Relaxed crystal structures

K2Pb2O3 (R-3m), relaxed in r2SCAN:
{"group": "R-3m", "cell": {"a": 6.241, "c": 14.117}, "sites": [["K", "3a", 0, 0, 0], ["K", "3b", 0, 0, 0.5], ["Pb", "6c", 0, 0, 0.2512], ["O", "9e", 0.5, 0, 0]]}

K2Pd3O4 (R-3m), relaxed in r2SCAN:
{"group": "R-3m", "cell": {"a": 5.588, "c": 17.825}, "sites": [["K", "6c", 0, 0, 0.1133], ["Pd", "9e", 0.5, 0, 0], ["O", "6c", 0, 0, 0.2615], ["O", "6c", 0, 0, 0.4029]]}

K2Pt3O4 (R-3m), relaxed in r2SCAN:
{"group": "R-3m", "cell": {"a": 5.788, "c": 17.343}, "sites": [["K", "6c", 0, 0, 0.11], ["Pt", "9e", 0.5, 0, 0], ["O", "6c", 0, 0, 0.2633], ["O", "6c", 0, 0, 0.4021]]}

K2Pd3O4 (Fmmm), relaxed in r2SCAN:
{"group": "Fmmm", "cell": {"a": 5.775, "b": 9.41, "c": 11.144}, "sites": [["K", "8i", 0, 0, 0.1838], ["Pd", "4b", 0, 0, 0.5], ["Pd", "8e", 0.25, 0.25, 0], ["O", "16m", 0, 0.3295, 0.1128]]}

K2Pd3O4 (R-3m), relaxed in PBEsol:
{"group": "R-3m", "cell": {"a": 5.583, "c": 17.627}, "sites": [["K", "6c", 0, 0, 0.1121], ["Pd", "9e", 0.5, 0, 0], ["O", "6c", 0, 0, 0.2616], ["O", "6c", 0, 0, 0.4029]]}
